Relaxed structures from a DFT study of the step O-H* + Ru(EtCp)(dmpd) → O-Ru(EtCp)* + Hdmpd (dmpd = 2,4-dimethylpentadienyl) on α-cristobalite SiO2(101) with 4.9 single silanols per nm²

They can include metastable forms, forms that only their symmetry keeps from distorting, and reference structures, such as a clean host or a free molecule. Many lattices were held, and may come from another functional. Learned potentials proposed many of the starting structures, and made any amorphous part.

A slab (7 C, 24 H, 64 O, 1 Ru and 32 Si atoms), relaxed in r2SCAN+rVV10 with the first 40 atoms held:
128
Lattice="12.8567 0 0 -2.0524 12.6918 0 0 0 22" pbc="T T F"
H 7.08 2.814 4.75
H 3.353 5.987 4.75
H -0.375 9.16 4.75
H 8.755 12.333 4.75
H 1.73 0.184 5.224
H 10.859 3.357 5.224
H 7.132 6.53 5.224
H 3.405 9.703 5.224
O 5.86 1.102 6.082
Si 6.589 2.542 6.105
O 2.133 4.275 6.082
Si 2.862 5.715 6.105
O 11.262 7.448 6.082
Si -0.866 8.888 6.105
O 7.535 10.621 6.082
Si 8.264 12.061 6.105
O 9.267 0.518 6.524
O 5.539 3.691 6.524
O 1.812 6.864 6.524
O 10.941 10.037 6.524
Si 2.254 0.295 6.593
O 0 2.816 6.648
Si 11.383 3.467 6.593
O 9.129 5.989 6.648
Si 7.656 6.64 6.593
O 5.402 9.162 6.648
Si 3.929 9.813 6.593
O 1.675 12.335 6.648
O 2.383 1.84 7.04
O 11.512 5.013 7.04
O 7.785 8.186 7.04
O 4.058 11.358 7.04
Si 5.232 0.017 7.095
Si 1.505 3.19 7.095
Si 10.634 6.363 7.095
Si 6.907 9.536 7.095
O 7.806 2.577 7.164
O 4.078 5.75 7.164
O 0.351 8.923 7.164
O 9.481 12.096 7.164
Si 9.105 1.72 7.603
O 10.407 2.676 7.616
Si 5.377 4.889 7.604
O 6.68 5.848 7.617
Si 1.653 8.067 7.608
O 2.958 9.019 7.614
Si 10.78 11.238 7.603
O -0.777 12.196 7.614
O 5.283 0.702 8.545
O 1.52 3.818 8.583
O 10.652 7.001 8.576
O 6.899 10.172 8.582
O 8.919 1.147 9.107
O 5.177 4.297 9.095
O 1.475 7.512 9.117
O 10.575 10.662 9.098
O 1.711 11.701 9.821
Si 4.538 0.424 9.943
O -0.002 2.217 10.016
Si 0.843 3.602 10.028
O 9.153 5.367 9.99
Si 9.961 6.773 10.01
O 5.462 8.524 10.045
Si 6.241 9.943 10.035
O 3.516 1.637 10.243
O 8.956 7.998 10.33
O -0.128 4.855 10.351
O 5.219 11.149 10.384
Si 9.37 1.377 10.647
Si 5.618 4.503 10.64
Si 11.068 10.891 10.628
Si 1.913 7.783 10.658
O 10.83 0.764 10.944
O 7.101 3.924 10.909
O -0.315 10.302 10.867
O 9.482 2.946 11.011
O 5.713 6.072 11.002
O 3.368 7.154 10.973
O 2.038 9.35 11.004
O -1.697 12.464 10.982
O 5.698 0.475 11.078
Si 12.384 1.145 11.146
Si 8.644 4.322 11.129
O 7.418 9.989 11.149
Si 1.232 10.765 11.084
O 1.988 3.574 11.174
O 11.108 6.786 11.152
Si 4.932 7.473 11.171
Si 3.311 2.679 11.469
Si -0.395 5.968 11.498
Si 8.741 9.116 11.485
Si 4.954 12.327 11.459
O 8.298 0.598 11.588
O 4.572 3.694 11.577
O 0.835 7.013 11.601
O 10.016 10.105 11.586
O 1.574 11.608 12.391
O -0.209 1.789 12.622
O 8.883 5.011 12.591
O 5.222 8.09 12.65
H 3.273 0.888 12.792
O 3.021 1.832 12.828
H 0.708 1.725 12.93
H 9.793 4.97 12.917
O -0.724 5.238 12.92
H 6.154 8.11 12.913
O 8.392 8.38 12.901
O 4.579 11.663 12.933
H 8.74 7.489 13.029
H -0.314 4.382 13.085
H 5.269 11.146 13.363
H -0.465 11.678 13.775
Ru 2.682 10.792 13.92
H 3.116 8.013 14.157
H 0.573 8.936 14.196
C 2.761 8.867 14.716
C 1.407 9.364 14.737
H -1.323 10.414 14.662
C -0.877 11.409 14.751
H -1.68 12.107 14.996
C 3.572 9.715 15.539
C 1.383 10.559 15.531
H 4.629 9.592 15.734
C 0.212 11.442 15.818
H 0.581 12.467 15.942
C 2.736 10.77 16.012
H 3.053 11.609 16.618
H -0.21 11.154 16.791

A slab (7 C, 24 H, 64 O, 1 Ru and 32 Si atoms), relaxed in rev-vdW-DF2 with the first 40 atoms held:
128
Lattice="12.8567 0 0 -2.0524 12.6918 0 0 0 22" pbc="T T F"
H 7.08 2.814 4.75
H 3.353 5.987 4.75
H -0.375 9.16 4.75
H 8.755 12.333 4.75
H 1.73 0.184 5.224
H 10.859 3.357 5.224
H 7.132 6.53 5.224
H 3.405 9.703 5.224
O 5.86 1.102 6.082
Si 6.589 2.542 6.105
O 2.133 4.275 6.082
Si 2.862 5.715 6.105
O 11.262 7.448 6.082
Si -0.866 8.888 6.105
O 7.535 10.621 6.082
Si 8.264 12.061 6.105
O 9.267 0.518 6.524
O 5.539 3.691 6.524
O 1.812 6.864 6.524
O 10.941 10.037 6.524
Si 2.254 0.295 6.593
O 0 2.816 6.648
Si 11.383 3.467 6.593
O 9.129 5.989 6.648
Si 7.656 6.64 6.593
O 5.402 9.162 6.648
Si 3.929 9.813 6.593
O 1.675 12.335 6.648
O 2.383 1.84 7.04
O 11.512 5.013 7.04
O 7.785 8.186 7.04
O 4.058 11.358 7.04
Si 5.232 0.017 7.095
Si 1.505 3.19 7.095
Si 10.634 6.363 7.095
Si 6.907 9.536 7.095
O 7.806 2.577 7.164
O 4.078 5.75 7.164
O 0.351 8.923 7.164
O 9.481 12.096 7.164
Si 9.106 1.715 7.625
O 10.417 2.677 7.648
Si 5.378 4.884 7.626
O 6.689 5.848 7.649
Si 1.653 8.062 7.631
O 2.967 9.019 7.646
Si 10.781 11.233 7.625
O -0.768 12.197 7.647
O 5.286 0.706 8.56
O 1.523 3.831 8.593
O 10.656 7.013 8.587
O 6.897 10.18 8.596
O 8.909 1.132 9.138
O 5.164 4.277 9.123
O 1.457 7.498 9.149
O 10.559 10.646 9.128
O 1.719 11.676 9.852
Si 4.531 0.422 9.965
O 0.009 2.191 10.028
Si 0.835 3.602 10.043
O 9.156 5.347 10.002
Si 9.951 6.774 10.025
O 5.461 8.505 10.066
Si 6.229 9.944 10.056
O 3.484 1.633 10.257
O 8.918 7.994 10.34
O -0.168 4.846 10.362
O 5.183 11.147 10.406
Si 9.386 1.355 10.685
Si 5.631 4.472 10.677
Si 1.921 7.752 10.7
Si 11.077 10.859 10.666
O 7.118 3.86 10.931
O -0.303 10.235 10.888
O 10.847 0.708 10.972
O 5.764 6.049 11.047
O 3.378 7.086 10.994
O -1.649 12.44 11.036
O 5.686 0.5 11.123
O 9.535 2.931 11.062
O 2.083 9.324 11.068
Si 1.244 10.736 11.132
Si 12.405 1.122 11.184
O 1.98 3.602 11.208
Si 8.661 4.302 11.164
O 11.096 6.813 11.188
Si 4.946 7.445 11.209
O 7.405 10.013 11.19
Si 3.292 2.671 11.506
Si -0.417 5.955 11.536
Si 8.72 9.105 11.524
Si 4.941 12.327 11.504
O 8.306 0.586 11.647
O 4.581 3.669 11.636
O 10.019 10.08 11.646
O 0.839 6.985 11.663
O 1.554 11.6 12.449
O 8.884 5.014 12.633
O -0.197 1.793 12.665
O 5.219 8.071 12.702
H 3.229 0.853 12.825
O 2.964 1.807 12.863
O 8.347 8.346 12.939
H 0.734 1.737 12.97
H 9.806 4.973 12.965
O -0.78 5.204 12.956
H 6.163 8.103 12.965
O 4.559 11.661 12.992
H -0.388 4.323 13.105
H 8.689 7.438 13.052
H 5.264 11.156 13.434
H -0.597 11.518 13.754
Ru 2.656 10.844 14.015
H 0.654 8.848 14.273
H 3.268 8.094 14.365
H -1.37 10.19 14.653
C -1.008 11.228 14.733
C 1.441 9.357 14.832
C 2.83 8.947 14.884
H -1.879 11.866 14.949
C 1.301 10.574 15.59
C 3.548 9.874 15.715
C 0.056 11.375 15.823
H 0.343 12.438 15.928
H 4.608 9.828 15.965
C 2.622 10.89 16.116
H 2.86 11.774 16.71
H -0.369 11.079 16.804

A slab (7 C, 24 H, 64 O, 1 Ru and 32 Si atoms), relaxed in PBEsol with the first 40 atoms held:
128
Lattice="12.8567 0 0 -2.0524 12.6918 0 0 0 22" pbc="T T F"
H 7.08 2.814 4.75
H 3.353 5.987 4.75
H -0.375 9.16 4.75
H 8.755 12.333 4.75
H 1.73 0.184 5.224
H 10.859 3.357 5.224
H 7.132 6.53 5.224
H 3.405 9.703 5.224
O 5.86 1.102 6.082
Si 6.589 2.542 6.105
O 2.133 4.275 6.082
Si 2.862 5.715 6.105
O 11.262 7.448 6.082
Si -0.866 8.888 6.105
O 7.535 10.621 6.082
Si 8.264 12.061 6.105
O 9.267 0.518 6.524
O 5.539 3.691 6.524
O 1.812 6.864 6.524
O 10.941 10.037 6.524
Si 2.254 0.295 6.593
O 0 2.816 6.648
Si 11.383 3.467 6.593
O 9.129 5.989 6.648
Si 7.656 6.64 6.593
O 5.402 9.162 6.648
Si 3.929 9.813 6.593
O 1.675 12.335 6.648
O 2.383 1.84 7.04
O 11.512 5.013 7.04
O 7.785 8.186 7.04
O 4.058 11.358 7.04
Si 5.232 0.017 7.095
Si 1.505 3.19 7.095
Si 10.634 6.363 7.095
Si 6.907 9.536 7.095
O 7.806 2.577 7.164
O 4.078 5.75 7.164
O 0.351 8.923 7.164
O 9.481 12.096 7.164
Si 9.109 1.72 7.619
O 10.415 2.679 7.636
Si 5.379 4.887 7.621
O 6.686 5.85 7.636
Si 1.654 8.065 7.628
O 2.965 9.019 7.634
Si 10.783 11.235 7.622
O -0.769 12.198 7.634
O 5.274 0.68 8.566
O 1.524 3.826 8.589
O 10.657 7.007 8.582
O 6.887 10.167 8.597
O 8.931 1.164 9.141
O 5.186 4.292 9.123
O 10.581 10.672 9.135
O 1.471 7.534 9.157
O 1.696 11.693 9.917
Si 4.522 0.426 9.974
O -0.002 2.205 10.019
Si 0.831 3.605 10.034
O 9.116 5.381 9.991
Si 9.942 6.785 10.014
O 5.42 8.542 10.088
Si 6.22 9.957 10.059
O 3.494 1.654 10.241
O -0.165 4.852 10.339
O 8.933 8.022 10.311
O 5.207 11.186 10.4
Si 9.372 1.413 10.692
Si 5.607 4.509 10.684
Si 1.891 7.781 10.72
Si 11.051 10.894 10.684
O 10.827 0.793 11.033
O 7.093 3.932 10.998
O 5.706 6.084 11.041
O 3.348 7.144 11.048
O -0.332 10.301 10.963
O 5.681 0.518 11.121
O 9.492 2.986 11.065
O 2.02 9.343 11.12
O -1.709 12.47 11.06
Si 12.392 1.174 11.203
O 1.973 3.606 11.195
Si 8.64 4.363 11.18
O 11.082 6.803 11.173
Si 4.917 7.487 11.236
O 7.396 10.011 11.185
Si 1.219 10.769 11.203
Si 3.284 2.681 11.489
Si -0.433 5.945 11.516
Si 8.711 9.106 11.507
Si 4.945 12.361 11.489
O 8.289 0.637 11.637
O 4.558 3.69 11.626
O 9.99 10.099 11.641
O 0.809 6.982 11.651
O 1.555 11.616 12.524
O 8.925 5.093 12.626
O -0.152 1.868 12.657
O 5.241 8.092 12.721
H 3.212 0.853 12.802
O 2.941 1.81 12.834
H 0.799 1.818 12.911
H 9.87 5.063 12.9
O -0.811 5.174 12.917
H 6.2 8.132 12.934
O 8.332 8.315 12.899
H -0.46 4.268 13.022
H 8.646 7.389 12.967
O 4.566 11.705 12.976
H 5.265 11.197 13.422
H -0.554 11.564 14.043
Ru 2.733 10.998 14.086
H 3.373 8.298 14.582
H 0.752 9.057 14.656
C 2.974 9.191 15.07
C 1.587 9.602 15.102
C -0.868 11.417 15.091
H -1.235 10.381 15.189
H -1.716 12.089 15.297
C 3.756 10.179 15.76
C 1.51 10.874 15.768
H 4.836 10.148 15.926
H 2.626 0.069 15.995
C 0.291 11.692 16.038
C 2.867 11.229 16.151
H 3.154 12.16 16.645
H -0.023 11.51 17.086
